Relaxed crystal structures

CaLaO2 (R-3m), relaxed in r2SCAN:
{"group": "R-3m", "cell": {"a": 3.469, "c": 17.759}, "sites": [["La", "3a", 0, 0, 0], ["Ca", "3b", 0, 0, 0.5], ["O", "6c", 0, 0, 0.2425]]}

NaTiO2 (Fd-3m), relaxed in r2SCAN:
{"group": "Fd-3m", "origin": 2, "cell": {"a": 8.778}, "sites": [["Na", "16c", 0, 0, 0], ["Ti", "16d", 0.5, 0.5, 0.5], ["O", "32e", 0.2644, 0.2644, 0.2644]]}

NaTiO2 (P63/mmc), relaxed in r2SCAN:
{"group": "P6_3/mmc", "cell": {"a": 3.005, "c": 10.929}, "sites": [["Ti", "2a", 0, 0, 0], ["Na", "2d", "1/3", "2/3", 0.75], ["O", "4f", "1/3", "2/3", 0.1027]]}

LiVO2 (I41/amd), relaxed in r2SCAN:
{"group": "I4_1/amd", "origin": 1, "cell": {"a": 3.992, "c": 8.53}, "sites": [["V", "4a", 0, 0, 0], ["Li", "4b", 0, 0, 0.5], ["O", "8e", 0, 0, 0.2421]]}

LiTiO2 (Pmmn), relaxed in r2SCAN:
{"group": "Pmmn", "origin": 2, "cell": {"a": 2.95, "b": 4.106, "c": 5.968}, "sites": [["Ti", "2a", 0.25, 0.25, 0.6263], ["Li", "2a", 0.25, 0.25, 0.0969], ["O", "2b", 0.25, 0.75, 0.1497], ["O", "2b", 0.25, 0.75, 0.621]]}

LiTiO2 (Fd-3m), no spin, relaxed in r2SCAN:
{"group": "Fd-3m", "origin": 2, "cell": {"a": 8.307}, "sites": [["Li", "16c", 0, 0, 0], ["Ti", "16d", 0.5, 0.5, 0.5], ["O", "32e", 0.2542, 0.2542, 0.2542]]}
